Relaxed crystal structures

Sm2Pt2In (P4/mbm), relaxed in r2SCAN:
{"group": "P4/mbm", "cell": {"a": 7.791, "c": 3.779}, "sites": [["Sm", "4h", 0.1715, 0.6715, 0.5], ["Pt", "4g", 0.3701, 0.8701, 0], ["In", "2a", 0, 0, 0]]}

Th2Ni2In (Cmmm), relaxed in r2SCAN:
{"group": "Cmmm", "cell": {"a": 4.155, "b": 14.398, "c": 3.687}, "sites": [["Th", "4i", 0, 0.1424, 0], ["Ni", "4j", 0, 0.3062, 0.5], ["In", "2c", 0.5, 0, 0.5]]}

Th2Ir2In (Cmmm), relaxed in r2SCAN:
{"group": "Cmmm", "cell": {"a": 4.108, "b": 15.384, "c": 3.841}, "sites": [["Th", "4i", 0, 0.1436, 0], ["Ir", "4j", 0, 0.3206, 0.5], ["In", "2c", 0.5, 0, 0.5]]}

Ti2Pd2In (P4/mbm), relaxed in PBEsol:
{"group": "P4/mbm", "cell": {"a": 7.365, "c": 3.053}, "sites": [["Ti", "4h", 0.1682, 0.6682, 0.5], ["Pd", "4g", 0.3713, 0.8713, 0], ["In", "2a", 0, 0, 0]]}

Sc2Pt2In (P42/mnm), relaxed in PBEsol:
{"group": "P4_2/mnm", "cell": {"a": 7.511, "c": 6.59}, "sites": [["Sc", "4f", 0.3424, 0.3424, 0], ["Sc", "4g", 0.1748, 0.8252, 0], ["Pt", "8j", 0.1319, 0.1319, 0.2335], ["In", "4d", 0, 0.5, 0.25]]}
